Relaxed structures: Fm-3m Pd(111) on I222 Ag2BaSnSe4(010)

18 cells of Pd(111) on 2 of Ag2BaSnSe4(010), with [10-1] along [001]; the film is strained by +1.0% and −0.3% in the plane and −0.1% along its normal. The learned potential PET-MAD placed the film on the substrate, for up to three pairs of terminations. DFT then relaxed up to 6 Å on each side of the interface, with the rest of the substrate held and the rest of the film rigid, and the same atoms of each slab alone.

The interface (Ag24Ba12Pd108Se48Sn12), relaxed in r2SCAN+rVV10:
204
Lattice="0 8.3494 0 -14.2779 0 0 0 0 48" pbc="T T F"
Se -8.528 1.61 6.974
Se -1.389 1.61 6.974
Se -12.883 6.733 6.98
Se -5.744 6.733 6.98
Sn -14.273 0.002 8.339
Sn -7.134 0.002 8.339
Ag -10.54 1.453 8.514
Ag -3.401 1.453 8.514
Ag -10.865 6.893 8.512
Ag -3.726 6.893 8.512
Ba -7.138 4.172 8.625
Ba 0.001 4.172 8.625
Se -12.731 1.433 9.836
Se -5.592 1.433 9.836
Se -8.678 6.924 9.841
Se -1.539 6.924 9.841
Se -9.234 2.707 10.796
Se -2.095 2.707 10.796
Se -12.181 5.639 10.796
Se -5.042 5.639 10.796
Ba -10.708 0 12.251
Ba -3.57 0 12.251
Ag -7.139 2.683 12.251
Ag 0 2.683 12.251
Sn -10.708 4.175 12.251
Sn -3.57 4.175 12.251
Ag -7.139 5.667 12.251
Ag 0 5.667 12.251
Se -12.173 2.722 13.73
Se -5.034 2.722 13.73
Se -9.244 5.627 13.73
Se -2.105 5.627 13.73
Se -8.604 1.453 14.512
Se -1.465 1.453 14.512
Se -12.813 6.897 14.512
Se -5.674 6.897 14.512
Sn -7.139 0 15.991
Sn 0 0 15.991
Ag -10.708 1.492 15.991
Ag -3.57 1.492 15.991
Ba -7.139 4.175 15.991
Ba 0 4.175 15.991
Ag -10.708 6.858 15.991
Ag -3.57 6.858 15.991
Se -12.813 1.453 17.469
Se -5.674 1.453 17.469
Se -8.604 6.897 17.469
Se -1.465 6.897 17.469
Se -9.244 2.722 18.251
Se -2.105 2.722 18.251
Se -12.173 5.627 18.251
Se -5.034 5.627 18.251
Ba -10.708 0 19.73
Ba -3.57 0 19.73
Ag -7.139 2.683 19.73
Ag 0 2.683 19.73
Sn -10.708 4.175 19.73
Sn -3.57 4.175 19.73
Ag -7.139 5.667 19.73
Ag 0 5.667 19.73
Se -12.173 2.722 21.209
Se -5.034 2.722 21.209
Se -9.244 5.627 21.209
Se -2.105 5.627 21.209
Se -8.604 1.453 21.991
Se -1.465 1.453 21.991
Se -12.813 6.897 21.991
Se -5.674 6.897 21.991
Ag -3.524 6.879 23.387
Sn -14.264 0.005 23.455
Ag -10.679 1.543 23.49
Ag -3.537 1.533 23.509
Ba -14.24 4.211 23.47
Ba -7.053 4.174 23.511
Sn -7.159 8.33 23.471
Ag -10.832 6.606 23.586
Se -5.68 1.463 24.914
Se -12.852 1.551 24.857
Se -8.629 6.795 24.86
Se -1.43 6.874 24.889
Se -9.28 2.866 25.646
Se -4.543 5.479 25.596
Se -12.1 5.459 25.842
Se -1.971 2.812 25.868
Ba -10.991 8.264 26.903
Ba -3.58 0.052 26.983
Ag -14.263 4.579 27.381
Ag -8.04 1.724 27.532
Ag -0.34 1.652 27.497
Sn -10.099 4.545 27.466
Ag -6.156 5.74 27.507
Sn -3.125 4.426 27.602
Se -0.164 7.325 28.042
Se -12.166 2.745 28.078
Se -5.781 3.005 28.08
Se -7.944 7.497 28.051
Pd -8.948 5.819 29.54
Pd -4.108 5.857 29.697
Pd -4.038 3.048 29.771
Pd -8.937 3.087 29.803
Pd -11.329 4.466 29.822
Pd -1.699 4.489 29.768
Pd -13.635 5.871 29.847
Pd -1.789 7.258 29.829
Pd -13.617 0.312 29.885
Pd -8.924 0.323 29.919
Pd -4.111 0.29 29.936
Pd -6.512 1.622 29.915
Pd -1.761 1.649 29.886
Pd -13.708 3.072 29.901
Pd -6.559 4.466 29.881
Pd -11.273 7.224 29.915
Pd -6.426 7.261 29.893
Pd -11.236 1.631 29.961
Pd -7.263 0.281 32.149
Pd -9.649 1.669 32.142
Pd -4.894 1.692 32.147
Pd -0.143 1.678 32.144
Pd -7.302 3.062 32.133
Pd -2.539 3.08 32.077
Pd -9.672 4.484 32.051
Pd -4.912 4.456 32.086
Pd -0.181 4.467 32.098
Pd -12.061 5.829 32.133
Pd -7.319 5.828 32.061
Pd -2.547 5.859 32.072
Pd -9.647 7.216 32.114
Pd -4.912 7.199 32.099
Pd -0.145 7.242 32.146
Pd -12.04 0.268 32.166
Pd -2.52 0.277 32.153
Pd -12.043 3.077 32.163
Pd -0.934 3.071 34.345
Pd -8.07 4.459 34.331
Pd -3.308 4.463 34.327
Pd -10.442 5.839 34.342
Pd -5.693 5.844 34.336
Pd -0.933 5.849 34.349
Pd -10.425 0.273 34.361
Pd -5.665 0.276 34.359
Pd -0.917 0.281 34.367
Pd -12.814 1.672 34.368
Pd -8.049 1.671 34.368
Pd -3.291 1.684 34.359
Pd -10.43 3.072 34.355
Pd -5.68 3.071 34.36
Pd -12.838 4.454 34.359
Pd -12.819 7.231 34.373
Pd -8.053 7.23 34.353
Pd -3.306 7.234 34.352
Pd -13.614 0.281 36.583
Pd -8.855 0.281 36.583
Pd -4.096 0.281 36.583
Pd -11.235 1.673 36.583
Pd -6.475 1.673 36.583
Pd -1.716 1.673 36.583
Pd -13.614 3.064 36.583
Pd -8.855 3.064 36.583
Pd -4.096 3.064 36.583
Pd -11.235 4.456 36.583
Pd -6.475 4.456 36.583
Pd -1.716 4.456 36.583
Pd -13.614 5.847 36.583
Pd -8.855 5.847 36.583
Pd -4.096 5.847 36.583
Pd -11.235 7.239 36.583
Pd -6.475 7.239 36.583
Pd -1.716 7.239 36.583
Pd -12.021 0.278 38.803
Pd -7.262 0.278 38.803
Pd -2.503 0.278 38.803
Pd -9.642 1.67 38.803
Pd -4.883 1.67 38.803
Pd -0.123 1.67 38.803
Pd -12.021 3.061 38.803
Pd -7.262 3.061 38.803
Pd -2.503 3.061 38.803
Pd -9.642 4.453 38.803
Pd -4.883 4.453 38.803
Pd -0.123 4.453 38.803
Pd -12.021 5.845 38.803
Pd -7.262 5.845 38.803
Pd -2.503 5.845 38.803
Pd -9.642 7.236 38.803
Pd -4.883 7.236 38.803
Pd -0.123 7.236 38.803
Pd -10.43 0.281 41.05
Pd -5.67 0.281 41.05
Pd -0.911 0.281 41.05
Pd -12.809 1.672 41.05
Pd -8.05 1.672 41.05
Pd -3.291 1.672 41.05
Pd -10.43 3.064 41.05
Pd -5.67 3.064 41.05
Pd -0.911 3.064 41.05
Pd -12.809 4.455 41.05
Pd -8.05 4.455 41.05
Pd -3.291 4.455 41.05
Pd -10.43 5.847 41.05
Pd -5.67 5.847 41.05
Pd -0.911 5.847 41.05
Pd -12.809 7.238 41.05
Pd -8.05 7.238 41.05
Pd -3.291 7.238 41.05

The strained slab of Fm-3m Pd(111) alone (Pd108), relaxed in r2SCAN+rVV10:
108
Lattice="0 8.3494 0 -14.2779 0 0 0 0 25.6" pbc="T T F"
Pd -13.634 0.283 7.226
Pd -8.875 0.284 7.226
Pd -4.118 0.289 7.227
Pd -11.252 1.676 7.224
Pd -6.497 1.678 7.229
Pd -1.736 1.677 7.226
Pd -13.631 3.065 7.228
Pd -8.874 3.07 7.227
Pd -4.114 3.071 7.229
Pd -11.254 4.462 7.226
Pd -6.494 4.459 7.228
Pd -1.732 4.46 7.228
Pd -13.636 5.851 7.227
Pd -8.874 5.851 7.227
Pd -4.115 5.853 7.229
Pd -11.255 7.243 7.229
Pd -6.495 7.244 7.228
Pd -1.739 7.244 7.229
Pd -12.039 0.287 9.474
Pd -7.279 0.284 9.475
Pd -2.518 0.285 9.474
Pd -9.659 1.675 9.473
Pd -4.899 1.677 9.476
Pd -0.141 1.676 9.475
Pd -12.036 3.068 9.475
Pd -7.28 3.067 9.475
Pd -2.519 3.068 9.475
Pd -9.658 4.462 9.473
Pd -4.899 4.459 9.477
Pd -0.136 4.459 9.475
Pd -2.516 5.849 9.476
Pd -12.037 5.852 9.476
Pd -7.277 5.851 9.474
Pd -9.658 7.244 9.475
Pd -4.896 7.242 9.475
Pd -0.139 7.242 9.476
Pd -10.438 0.284 11.691
Pd -5.678 0.281 11.692
Pd -0.917 0.282 11.691
Pd -12.817 1.675 11.691
Pd -8.058 1.673 11.691
Pd -3.299 1.673 11.691
Pd -10.435 3.065 11.689
Pd -5.679 3.064 11.691
Pd -0.919 3.066 11.691
Pd -12.815 4.457 11.691
Pd -8.056 4.458 11.691
Pd -3.298 4.457 11.691
Pd -10.437 5.848 11.691
Pd -5.676 5.848 11.69
Pd -0.917 5.848 11.691
Pd -12.816 7.241 11.691
Pd -8.058 7.24 11.69
Pd -3.298 7.241 11.692
Pd -13.594 0.279 13.909
Pd -8.835 0.279 13.909
Pd -4.075 0.279 13.909
Pd -11.214 1.671 13.909
Pd -6.455 1.671 13.909
Pd -1.696 1.671 13.909
Pd -13.594 3.062 13.909
Pd -8.835 3.062 13.909
Pd -4.075 3.062 13.909
Pd -11.214 4.454 13.909
Pd -6.455 4.454 13.909
Pd -1.696 4.454 13.909
Pd -13.594 5.845 13.909
Pd -8.835 5.845 13.909
Pd -4.075 5.845 13.909
Pd -11.214 7.237 13.909
Pd -6.455 7.237 13.909
Pd -1.696 7.237 13.909
Pd -12.001 0.276 16.128
Pd -7.242 0.276 16.128
Pd -2.483 0.276 16.128
Pd -9.622 1.668 16.128
Pd -4.862 1.668 16.128
Pd -0.103 1.668 16.128
Pd -12.001 3.059 16.128
Pd -7.242 3.059 16.128
Pd -2.483 3.059 16.128
Pd -9.622 4.451 16.128
Pd -4.862 4.451 16.128
Pd -0.103 4.451 16.128
Pd -12.001 5.843 16.128
Pd -7.242 5.843 16.128
Pd -2.483 5.843 16.128
Pd -9.622 7.234 16.128
Pd -4.862 7.234 16.128
Pd -0.103 7.234 16.128
Pd -10.409 0.279 18.376
Pd -5.65 0.279 18.376
Pd -0.891 0.279 18.376
Pd -12.789 1.67 18.376
Pd -8.03 1.67 18.376
Pd -3.27 1.67 18.376
Pd -10.409 3.062 18.376
Pd -5.65 3.062 18.376
Pd -0.891 3.062 18.376
Pd -12.789 4.453 18.376
Pd -8.03 4.453 18.376
Pd -3.27 4.453 18.376
Pd -10.409 5.845 18.376
Pd -5.65 5.845 18.376
Pd -0.891 5.845 18.376
Pd -12.789 7.237 18.376
Pd -8.03 7.237 18.376
Pd -3.27 7.237 18.376
